Relaxed surfaces of Na3FCO3 (R-3c)

Miller indices refer to the conventional cell with roughly a = 6.7 Å, c = 13.9 Å. A slab's termination, or an adsorbate's site, needn't be the most stable one. Unless it was free, the lattice is the bulk crystal's, which may come from another functional.

A (0001) slab (12 C, 12 F, 36 Na and 36 O atoms), relaxed in r2SCAN+rVV10:
96
Lattice="6.5872 0 0 0 11.4093 0 0 0 28.6878" pbc="T T F"
F 6.544 0.018 7.61
O 5.997 5.129 8.306
C 0.037 3.997 8.426
O 1.338 3.972 8.394
O 2.669 8.137 8.376
Na 4.644 0.267 8.488
Na 1.235 1.435 8.471
Na 3.792 3.706 8.514
O 4.616 9.236 8.544
C 3.328 9.251 8.526
Na 0.484 9.562 8.472
O 5.961 2.921 8.618
Na 1.377 6.332 8.573
Na 4.808 7.02 8.611
O 2.694 10.353 8.702
F 3.249 1.841 9.542
F 0.04 7.62 9.775
O 3.945 4.583 10.706
O 5.277 0.005 10.839
O 0.627 1.126 10.848
Na 5.17 2.42 10.798
Na 1.839 3.233 10.791
C 3.291 5.695 10.817
Na 2.797 11.382 10.822
C 6.57 0.007 10.869
O 2.003 5.686 10.855
Na 6.135 5.709 10.89
O 3.935 6.812 10.874
Na 1.902 8.204 10.863
Na 5.191 8.987 10.877
O 0.625 10.301 10.935
F 6.572 3.807 11.998
F 3.302 9.505 12.056
O 2.658 3.039 13.104
O 2.645 0.803 13.18
Na 0.467 1.901 13.16
C 3.296 1.915 13.151
O 4.587 1.911 13.165
Na 4.709 4.347 13.169
Na 1.415 5.148 13.178
O 5.942 6.473 13.179
O 1.288 7.598 13.185
Na 3.757 7.608 13.199
C 6.585 7.595 13.198
O 5.933 8.708 13.233
Na 1.411 10.053 13.201
Na 4.704 10.873 13.183
F 0 0 14.344
F 3.294 5.705 14.344
Na 1.883 0.537 15.504
Na 5.176 1.356 15.487
O 0.654 2.702 15.455
C 0.003 3.814 15.49
Na 2.83 3.801 15.489
O 5.299 3.811 15.503
O 0.645 4.936 15.509
Na 5.172 6.262 15.51
Na 1.878 7.062 15.519
O 2 9.499 15.522
C 3.291 9.494 15.537
Na 6.12 9.508 15.528
O 3.942 10.607 15.508
O 3.929 8.37 15.584
F 3.285 1.904 16.632
F 0.015 7.602 16.69
O 5.962 1.108 17.753
Na 1.396 2.422 17.811
Na 4.686 3.205 17.825
O 2.652 4.598 17.813
Na 0.453 5.701 17.798
O 4.584 5.723 17.833
O 5.96 10.283 17.84
C 0.018 11.403 17.818
O 1.31 11.404 17.849
Na 3.791 0.027 17.865
C 3.296 5.715 17.871
Na 4.749 8.177 17.897
Na 1.417 8.989 17.89
O 2.643 6.826 17.981
F 6.547 3.789 18.913
F 3.338 9.568 19.146
O 3.893 1.056 19.985
O 1.971 2.174 20.143
Na 1.779 4.389 20.077
Na 5.21 5.078 20.115
O 0.626 8.489 20.069
Na 6.104 1.847 20.216
C 3.259 2.158 20.162
Na 2.795 7.703 20.174
Na 5.352 9.975 20.217
Na 1.943 11.142 20.2
O 3.918 3.272 20.312
O 5.249 7.438 20.294
C 6.55 7.412 20.262
O 0.59 6.28 20.382
F 0.043 11.391 21.078

A (10-14) slab (8 C, 8 F, 24 Na and 24 O atoms), relaxed in r2SCAN+rVV10:
64
Lattice="6.5872 0 0 0 8.9007 0 0 0 26.2513" pbc="T T F"
Na 2.114 3.436 7.602
Na 4.473 7.887 7.602
O 4.027 2.078 7.941
O 2.56 6.528 7.941
C 3.281 1.291 8.64
F 0.138 3.665 8.592
C 3.306 5.741 8.64
F 6.449 8.115 8.592
Na 6.226 1.431 8.659
O 2.004 1.46 8.677
Na 0.362 5.881 8.659
O 4.583 5.91 8.677
O 3.818 0.325 9.311
O 2.769 4.775 9.311
Na 4.797 3.726 9.831
Na 1.79 8.177 9.831
Na 1.439 3.063 10.413
Na 5.148 7.513 10.413
O 5.942 1.91 10.995
O 0.646 6.361 10.995
Na 3.725 0.94 11.639
O 1.278 0.969 11.639
C 6.577 0.967 11.612
C 0.01 5.417 11.612
Na 2.862 5.391 11.639
O 5.309 5.42 11.639
F 3.324 3.165 11.663
F 3.263 7.616 11.663
O 5.92 0.024 12.199
O 0.667 4.475 12.199
Na 5.202 3.315 12.884
Na 1.386 7.765 12.884
Na 1.908 2.613 13.368
Na 4.679 7.064 13.368
O 3.961 1.454 14.052
O 2.627 5.904 14.052
O 2.015 0.509 14.613
C 3.304 0.511 14.639
Na 6.155 0.538 14.612
F 0.03 2.763 14.588
Na 0.432 4.988 14.612
C 3.283 4.961 14.639
O 4.572 4.959 14.613
F 6.557 7.213 14.588
O 2.648 4.018 15.256
O 3.939 8.468 15.256
Na 4.733 2.866 15.838
Na 1.854 7.316 15.838
Na 1.503 2.202 16.42
Na 5.084 6.652 16.42
O 6.062 1.153 16.94
O 0.525 5.604 16.94
O 1.289 0.018 17.575
Na 3.655 0.047 17.592
C 0.012 0.187 17.611
Na 2.932 4.498 17.592
O 5.298 4.469 17.575
C 6.575 4.637 17.611
F 3.432 2.264 17.659
F 3.155 6.714 17.659
O 0.733 3.85 18.31
O 5.854 8.301 18.31
Na 5.407 2.492 18.649
Na 1.18 6.943 18.649

A (11-20) slab (8 C, 8 F, 24 Na and 24 O atoms), relaxed in r2SCAN+rVV10:
64
Lattice="5.986 0 0 -1.2627 8.8107 0 0 0 27.5279" pbc="T T F"
Na 0.2 4.592 7.543
Na 3.891 8.624 7.543
O -0.947 6.608 7.56
O 0.547 1.493 8.188
O 4.807 2.913 8.188
Na 2.677 2.203 8.418
F 3.221 0.009 8.671
F 2.133 4.396 8.671
C -0.316 2.203 8.829
C -0.947 6.608 8.841
Na 2.046 6.608 9.288
O -0.293 5.705 9.503
O 4.385 7.511 9.503
O -0.316 2.203 10.123
Na 1.308 0.309 10.174
Na 4.047 4.096 10.174
Na 4.272 0.325 10.694
Na 1.082 4.08 10.694
O 2.677 2.203 10.814
O 2.738 5.73 11.424
O 1.353 7.486 11.424
Na -0.947 6.608 11.651
F 0.028 0.001 12.121
C 2.677 2.203 12.106
F 5.327 4.404 12.121
C 2.046 6.608 12.071
Na -0.316 2.203 12.579
O 3.39 1.341 12.75
O 1.965 3.064 12.75
O 2.046 6.608 13.361
Na 3.583 4.713 13.525
Na 0.509 8.503 13.525
Na 0.59 4.713 14.003
Na 3.502 8.503 14.003
O -0.947 6.608 14.166
O 0.397 1.341 14.778
O 4.958 3.064 14.778
Na 2.677 2.203 14.949
F 3.021 0.001 15.407
C -0.316 2.203 15.422
F 2.334 4.404 15.407
C -0.947 6.608 15.457
Na 2.046 6.608 15.877
O -0.255 5.73 16.104
O 4.346 7.486 16.104
O -0.316 2.203 16.714
Na 1.279 0.325 16.834
Na 4.075 4.08 16.834
Na 4.301 0.309 17.354
O 2.677 2.203 17.405
Na 1.054 4.096 17.354
O 2.7 5.705 18.025
O 1.392 7.511 18.025
Na -0.947 6.608 18.239
C 2.677 2.203 18.699
C 2.046 6.608 18.686
F 0.228 0.009 18.857
F 5.126 4.396 18.857
Na -0.316 2.203 19.109
O 3.54 1.493 19.34
O 1.814 2.913 19.34
Na 3.193 4.592 19.985
O 2.046 6.608 19.968
Na 0.899 8.624 19.985

A (10-11) slab (8 C, 8 F, 24 Na and 24 O atoms), relaxed in r2SCAN+rVV10 with the first 26 atoms held:
64
Lattice="5.986 0 0 -1.2627 11.0009 0 0 0 25.3714" pbc="T T F"
Na 2.677 0.071 10.993
Na 5.039 5.572 10.993
O 4.96 0.87 11.367
Na 3.601 2.932 11.367
C 2.046 5.292 11.367
O 1.335 6.371 11.367
Na -0.023 8.432 11.367
C 4.408 10.793 11.367
Na 0.608 2.652 11.74
Na 2.97 8.153 11.74
O 2.046 4.519 12.401
O 4.408 10.02 12.401
F 2.362 1.556 12.686
F 4.723 7.057 12.686
O 5.039 4.094 12.97
O 1.415 9.594 12.97
Na 4.115 0.46 13.631
Na 0.49 5.96 13.631
Na 1.122 0.181 14.005
O -0.236 2.242 14.005
C 5.039 3.32 14.005
Na 3.483 5.681 14.005
O 2.125 7.742 14.005
C 1.415 8.821 14.005
Na 2.046 3.041 14.378
Na 4.408 8.541 14.378
F -1.093 10.903 7.503
O 2.784 2.748 7.941
O 3.827 6.843 8.128
Na 4.049 4.479 8.248
O -0.159 5.87 8.424
C 5.041 6.901 8.525
Na 3.729 9.476 8.54
Na 0.55 10.036 8.466
O 3.301 0.737 8.801
C 2.658 1.846 8.837
Na 1.114 4.025 8.83
Na 5.561 1.324 9.011
Na 1.76 7.02 9.092
O -0.487 7.965 9.097
O 1.86 2.073 9.856
F 5.293 3.524 9.979
F 2.063 9.045 9.963
O 2.782 5.026 10.342
O -0.849 10.48 10.362
O 4.303 3.587 15.029
O 0.685 9.134 15.009
F 1.792 5.088 15.392
F 3.759 10.569 15.408
O 5.225 6.54 15.515
O 1.586 0.647 16.275
Na 5.324 1.593 16.279
Na 1.523 7.289 16.36
Na -0.016 4.587 16.542
C 4.427 6.767 16.534
O 3.783 7.876 16.571
C 2.044 1.712 16.846
Na 2.093 10.137 16.832
O 1.258 2.743 16.948
Na -0.714 9.578 16.905
Na 3.036 4.134 17.124
O 3.258 1.769 17.243
O 4.301 5.864 17.43
F 0.929 8.71 17.868

A (0001) slab (20 C, 20 F, 60 Na and 60 O atoms), relaxed in r2SCAN+rVV10 with the first 62 atoms held:
160
Lattice="6.5872 0 0 0 11.4093 0 0 0 37.933" pbc="T T F"
Na 1.88 0.547 15.5
Na 5.174 1.355 15.5
O 0.646 2.685 15.5
C 0 3.803 15.5
Na 2.827 3.803 15.5
O 5.296 3.803 15.5
O 0.646 4.922 15.5
Na 5.174 6.251 15.5
Na 1.88 7.059 15.5
O 3.939 8.389 15.5
O 2.002 9.508 15.5
C 3.294 9.508 15.5
Na 6.121 9.508 15.5
O 3.939 10.626 15.5
F 3.294 1.902 16.655
F 0 7.606 16.655
C 0 0 17.811
O 1.291 0 17.811
Na 3.76 0 17.811
O 5.941 1.118 17.811
Na 1.414 2.448 17.811
Na 4.707 3.256 17.811
O 2.648 4.586 17.811
Na 0.466 5.705 17.811
C 3.294 5.705 17.811
O 4.585 5.705 17.811
O 2.648 6.823 17.811
Na 4.707 8.153 17.811
Na 1.414 8.961 17.811
O 5.941 10.291 17.811
F 0 3.803 18.966
F 3.294 9.508 18.966
O 3.939 0.783 20.122
O 2.002 1.902 20.122
C 3.294 1.902 20.122
Na 6.121 1.902 20.122
O 3.939 3.02 20.122
Na 1.88 4.35 20.122
Na 5.174 5.158 20.122
O 0.646 6.488 20.122
C 0 7.606 20.122
Na 2.827 7.606 20.122
O 5.296 7.606 20.122
O 0.646 8.725 20.122
Na 5.174 10.055 20.122
Na 1.88 10.863 20.122
F 0 0 21.278
F 3.294 5.705 21.278
Na 4.707 0.547 22.433
Na 1.414 1.355 22.433
O 5.941 2.685 22.433
C 0 3.803 22.433
O 1.291 3.803 22.433
Na 3.76 3.803 22.433
O 5.941 4.922 22.433
Na 1.414 6.251 22.433
Na 4.707 7.059 22.433
O 2.648 8.389 22.433
Na 0.466 9.508 22.433
C 3.294 9.508 22.433
O 4.585 9.508 22.433
O 2.648 10.626 22.433
F 6.547 0.023 7.595
O 5.995 5.13 8.303
C 0.036 3.999 8.418
O 1.337 3.974 8.382
O 2.668 8.144 8.367
Na 4.647 0.273 8.474
Na 1.237 1.439 8.458
Na 3.791 3.71 8.51
O 4.617 9.239 8.531
C 3.329 9.257 8.511
Na 0.486 9.568 8.461
O 5.96 2.922 8.612
Na 1.377 6.335 8.563
Na 4.807 7.024 8.603
O 2.697 10.361 8.681
F 3.249 1.844 9.532
F 0.041 7.621 9.765
O 3.94 4.573 10.712
O 5.28 0.012 10.827
O 0.629 1.135 10.843
Na 5.168 2.424 10.792
Na 1.835 3.229 10.789
O 2 5.681 10.845
C 3.288 5.687 10.811
Na 2.8 11.386 10.807
C 6.573 0.015 10.856
Na 6.132 5.708 10.883
O 3.934 6.803 10.858
Na 1.904 8.202 10.85
Na 5.195 8.994 10.861
O 0.629 10.31 10.911
F 6.57 3.807 11.999
F 3.305 9.508 12.035
O 2.648 3.034 13.121
O 2.641 0.798 13.173
Na 0.46 1.904 13.161
C 3.29 1.912 13.153
O 4.581 1.91 13.163
Na 4.705 4.344 13.166
Na 1.414 5.149 13.172
O 5.945 6.48 13.17
C 0.004 7.6 13.177
O 1.295 7.597 13.168
Na 3.763 7.605 13.178
O 5.946 8.716 13.193
Na 1.414 10.06 13.181
Na 4.706 10.875 13.168
F 6.584 0.006 14.339
F 3.295 5.697 14.332
F 3.292 1.91 23.601
F 0.003 7.6 23.594
O 0.641 10.3 24.74
Na 2.824 0.001 24.755
O 5.292 0.009 24.765
C 6.583 0.006 24.756
O 0.642 1.126 24.763
Na 5.173 2.457 24.761
Na 1.883 3.263 24.767
O 3.939 4.572 24.812
O 2.006 5.696 24.77
C 3.297 5.694 24.78
Na 6.127 5.703 24.772
O 3.946 6.809 24.76
Na 1.881 8.141 24.765
Na 5.173 8.956 24.752
F 0.017 3.799 25.934
F 3.282 9.508 25.898
O 5.958 8.706 27.022
O 2.653 0.803 27.075
Na 0.455 1.899 27.05
C 3.299 1.919 27.122
O 4.587 1.926 27.088
Na 4.752 4.377 27.144
Na 1.419 5.183 27.141
O 5.958 6.471 27.09
C 0.014 7.591 27.077
O 1.307 7.594 27.106
Na 3.787 7.63 27.126
Na 1.392 10.022 27.072
Na 4.683 10.813 27.083
O 2.647 3.033 27.221
F 6.546 11.394 28.168
F 3.339 5.763 28.401
Na 1.78 0.582 29.33
O 0.627 4.684 29.321
O 3.89 8.654 29.252
Na 5.21 1.272 29.37
Na 2.796 3.896 29.423
O 1.97 9.776 29.402
C 3.258 9.758 29.422
C 6.551 3.607 29.515
Na 5.35 6.167 29.475
Na 1.94 7.333 29.459
Na 6.101 9.448 29.472
O 0.593 2.476 29.63
O 5.25 3.632 29.551
O 3.919 10.872 29.566
F 0.041 7.583 30.338
